Relaxed surfaces of In2SnSe (I-42d)

Miller indices refer to the conventional cell with roughly a = 6.5 Å, c = 13.2 Å. A slab's termination, or an adsorbate's site, needn't be the most stable one. Unless it was free, the lattice is the bulk crystal's, which may come from another functional.

A (110) slab (12 In, 6 Se and 6 Sn atoms), relaxed in r2SCAN+rVV10:
24
Lattice="7.8791 0 0 -2.7774 7.3734 0 0 0 25.5713" pbc="T T F"
Sn 2.849 3.645 6.535
Se 5.013 7.368 7.281
In 0.46 2.577 7.717
In 2.636 6.169 7.773
In 3.751 2.875 9.152
Se 6.431 3.701 9.316
In -1.556 6.451 9.455
Sn 3.791 0.12 9.586
Se 2.44 3.804 11.478
In -0.111 2.802 11.593
Sn 7.781 0 11.73
In 2.337 6.576 11.848
In 3.726 2.889 13.724
Sn 6.393 3.687 13.842
In -1.5 6.489 13.978
Se 3.828 0.117 14.093
Sn 2.402 3.807 15.986
In -0.167 2.764 16.117
Se 7.819 0.014 16.255
In 2.362 6.562 16.419
In 4.025 2.482 17.799
In -0.929 6.263 17.855
Se 6.402 3.681 18.291
Sn 1.46 7.332 19.036

A (102) slab (20 In, 10 Se and 10 Sn atoms), relaxed in r2SCAN+rVV10:
40
Lattice="6.3401 0 0 0 18.1306 0 0 0 23.4268" pbc="T T F"
Sn 0.242 0.089 6.519
Sn 0.197 13.599 6.473
Se 6.339 4.673 7.3
Se 6.302 9.056 7.342
In 5.165 15.965 7.482
In 5.09 2.236 7.609
In 5.173 11.48 7.775
In 5.018 6.81 7.994
In 1.406 13.686 9.066
In 1.386 18.102 9.142
Se 3.087 15.9 9.32
Sn 3.005 2.233 9.425
Se 3.036 11.376 9.46
In 1.428 4.508 9.584
In 1.412 9.209 9.636
Sn 2.875 6.867 9.7
Sn 6.264 13.666 11.442
Se 6.205 0.108 11.573
In 4.656 15.945 11.568
In 4.601 2.365 11.713
In 4.619 11.43 11.713
Se 6.205 4.622 11.854
In 4.656 6.915 11.858
Sn 6.264 9.194 11.985
Sn 2.875 15.993 13.727
In 1.428 0.222 13.843
In 1.412 13.651 13.79
Sn 3.005 2.497 14.002
Se 3.036 11.484 13.967
Se 3.087 6.96 14.107
In 1.386 4.758 14.285
In 1.406 9.174 14.36
In 5.018 16.05 15.433
In 5.173 11.38 15.652
In 5.09 2.493 15.818
In 5.165 6.895 15.945
Se 6.339 0.057 16.126
Se 6.302 13.805 16.085
Sn 0.242 4.64 16.908
Sn 0.197 9.262 16.954

A (001) slab (8 In, 4 Se and 4 Sn atoms), relaxed in r2SCAN+rVV10:
16
Lattice="6.3401 0 0 0 6.3401 0 0 0 27.2987" pbc="T T F"
Sn 5.996 0.393 8.393
In 1.44 4.622 8.66
Se 3.4 3.011 9.05
In 1.578 1.388 10.385
In 4.888 4.932 10.4
Sn 0.076 3.178 11.931
Se 3.194 6.317 12.094
In 4.79 1.679 13.605
In 1.62 4.661 13.694
Se 0.024 0.023 15.205
Sn 3.247 3.162 15.367
In 1.718 1.408 16.898
In 4.748 4.952 16.914
Se 0.23 3.33 18.249
In 4.611 1.718 18.638
Sn 2.826 5.947 18.906

A (111) slab (20 In, 10 Se and 10 Sn atoms), relaxed in r2SCAN+rVV10 with the first 16 atoms held:
40
Lattice="8.9663 0 0 -4.4831 13.7123 0 0 0 24.4134" pbc="T T F"
In 4.495 0.802 10.348
In -0.012 0.794 10.37
Sn 2.242 2.329 10.888
Se 6.725 2.329 10.888
In -2.253 10.72 11.407
In 2.253 10.712 11.429
Sn 0 12.247 11.947
Se 4.483 12.247 11.947
In 0.012 6.925 12.466
In 4.471 6.917 12.488
Sn -2.242 8.452 13.007
Se 2.242 8.452 13.007
In 2.253 3.123 13.547
In 6.713 3.131 13.525
Sn 0 4.658 14.066
Se 4.483 4.658 14.066
Sn -0.196 0.861 7.466
In -0.414 8.104 7.728
Se 4.541 0.094 7.79
In 2.46 12.471 7.936
In -2.456 12.843 7.967
In 7.309 4.243 8.698
Sn 1.853 9.867 8.725
Se -2.334 10.239 8.79
In 4.349 8.683 8.941
Sn 5.074 6.087 9.783
In 2.518 4.942 9.865
Se 0.177 6.24 9.907
In 4.465 13.209 14.52
Sn 6.354 0.617 14.674
In -0.467 12.815 14.685
Se 2.118 0.889 15.239
Sn 4.593 10.613 15.594
In -1.993 9.214 15.722
In 2.134 9.187 15.685
In 4.396 6.299 16.258
In 0.232 6.063 16.42
Se 0.017 10.779 16.358
Se -2.158 7.032 17.218
Sn 2.27 7.33 17.892
